Relaxed point defects in MnAl7Ta4 (R-3m)

Each is one defect in a periodic cell, named by the atoms that it adds and removes. Nearby atoms may have rearranged, and its site needn't be the most stable one. Unless it was free, the lattice is the bulk crystal's, which may come from another functional.

One Ta vacancy (Al28Mn4Ta15, net moment 0.5 μB), relaxed in r2SCAN:
47
Lattice="0 5.8619 8.1936 -5.0872 2.9296 -8.1926 0 -5.8591 16.3852" pbc="T T T"
Al -2.679 3.034 -2.059
Al -1.264 0.709 -1.97
Mn -5.079 0.097 0.016
Mn -2.695 4.389 -0.006
Ta -2.573 1.484 0.549
Al -1.281 3.659 2.035
Al -5.078 1.444 2.063
Al -3.799 3.68 2.086
Ta -2.543 1.463 3.612
Ta -0.018 -0.06 4.525
Ta -2.533 4.371 4.635
Al -3.831 -2.216 6.225
Al -1.263 -2.212 6.2
Al -2.573 0.014 6.188
Al -1.18 2.138 6.238
Al -3.812 6.56 6.2
Al -3.814 2.184 6.267
Al -0.014 -0.027 7.708
Ta -2.543 4.379 7.651
Mn -2.464 1.401 8.212
Mn -0.003 5.857 8.201
Ta -2.519 -1.453 8.745
Ta -0.022 2.937 8.814
Al -3.811 0.739 10.176
Al -2.558 2.914 10.166
Al -3.829 5.132 10.162
Al -1.265 5.142 10.169
Al -1.291 0.748 10.269
Ta -2.51 -1.477 11.754
Ta -5.082 2.921 11.786
Ta -0.011 2.935 11.803
Al -2.535 -4.395 12.303
Al -2.553 4.395 12.293
Al -4.913 -0.108 12.395
Al -0.007 -0.015 12.358
Ta -0.008 -2.935 12.805
Ta -2.515 1.499 12.797
Al -1.492 -0.656 14.389
Al -4.953 1.371 14.47
Al -0.006 1.47 14.469
Ta -0.033 -2.909 15.84
Ta -2.515 1.508 15.891
Ta -0.02 -0.014 16.936
Al -0.007 -4.408 18.364
Al -2.542 -0.01 18.375
Al -3.829 2.216 18.374
Al -1.253 2.205 18.365

One Mn vacancy (Al28Mn3Ta16, net moment 2 μB), relaxed in r2SCAN:
47
Lattice="0 5.8619 8.1936 -5.0872 2.9296 -8.1926 0 -5.8591 16.3852" pbc="T T T"
Al -2.544 1.465 -4.096
Al -3.828 0.721 -1.984
Al -2.54 2.944 -1.978
Al -3.802 5.121 -1.977
Al -1.26 0.725 -1.839
Mn -2.544 4.396 0
Ta -2.602 1.501 0.555
Al -3.802 3.675 1.988
Ta -2.533 1.469 3.566
Al -2.544 -1.465 4.096
Al 0 2.931 4.097
Ta 0 -0.005 4.573
Ta -2.533 4.393 4.627
Al -1.26 -2.209 6.208
Al -2.547 0.015 6.214
Al -3.802 2.187 6.206
Al -1.286 2.191 6.215
Al -3.827 -2.205 6.353
Al 0 4.407 6.358
Ta 0 0.001 7.644
Ta -2.602 4.361 7.639
Mn 0 -2.93 8.193
Mn -2.544 1.466 8.193
Ta -2.486 -1.429 8.747
Ta 0 2.861 8.751
Al -1.26 5.137 10.033
Al 0 -1.479 10.182
Al -3.802 0.741 10.171
Al -1.285 0.745 10.18
Al -2.54 2.917 10.172
Al -3.828 5.141 10.178
Ta -2.554 -1.461 11.759
Ta 0 2.95 11.759
Al 0 0.001 12.289
Ta 0 -2.947 12.82
Ta -2.554 1.464 12.82
Al -1.285 -0.742 14.399
Al 0 1.481 14.397
Ta 0 -2.859 15.828
Ta -2.486 1.432 15.831
Ta 0 0.002 16.934
Al 0 -4.404 18.221
Al -3.827 2.208 18.225
Al -1.286 -2.188 18.363
Al -2.547 -0.012 18.365
Al -1.26 2.212 18.371
Ta 0 0.007 20.006

One Al vacancy (Al27Mn4Ta16, net moment 0.2 μB), relaxed in r2SCAN:
47
Lattice="0 5.8619 8.1936 -5.0872 2.9296 -8.1926 0 -5.8591 16.3852" pbc="T T T"
Al -2.544 1.465 -4.096
Al -3.83 0.719 -1.975
Al -1.264 0.723 -1.969
Al -2.543 2.946 -1.973
Al -3.801 5.116 -1.976
Mn 0 0 0
Mn -2.544 4.396 0
Ta -2.564 1.477 0.571
Al -3.814 3.668 2.17
Ta -2.494 1.44 3.58
Al -2.544 -1.465 4.096
Al 0 2.931 4.097
Ta 0 -0.006 4.598
Ta -2.494 4.421 4.614
Al -3.814 2.194 6.024
Al -3.823 -2.207 6.224
Al -1.257 -2.211 6.218
Al -2.545 0.016 6.219
Al -1.286 2.186 6.217
Al 0 4.405 6.226
Ta -2.564 4.384 7.623
Ta 0 0 7.704
Mn 0 -2.93 8.193
Mn -2.544 1.466 8.193
Ta -2.523 -1.452 8.763
Ta 0 2.912 8.761
Al -3.801 0.746 10.169
Al -2.543 2.916 10.167
Al -3.83 5.143 10.169
Al -1.264 5.139 10.162
Al 0 -1.464 10.361
Al -1.273 0.738 10.362
Ta -2.593 -1.489 11.772
Ta 0 2.996 11.774
Ta 0 -2.993 12.805
Ta -2.593 1.492 12.807
Al -1.273 -0.735 14.217
Al 0 1.466 14.218
Ta 0 -2.909 15.818
Ta -2.523 1.455 15.816
Ta 0 0.003 16.875
Al 0 -4.402 18.353
Al -1.286 -2.184 18.362
Al -2.545 -0.013 18.359
Al -3.823 2.21 18.355
Al -1.257 2.213 18.361
Ta 0 0.009 19.981
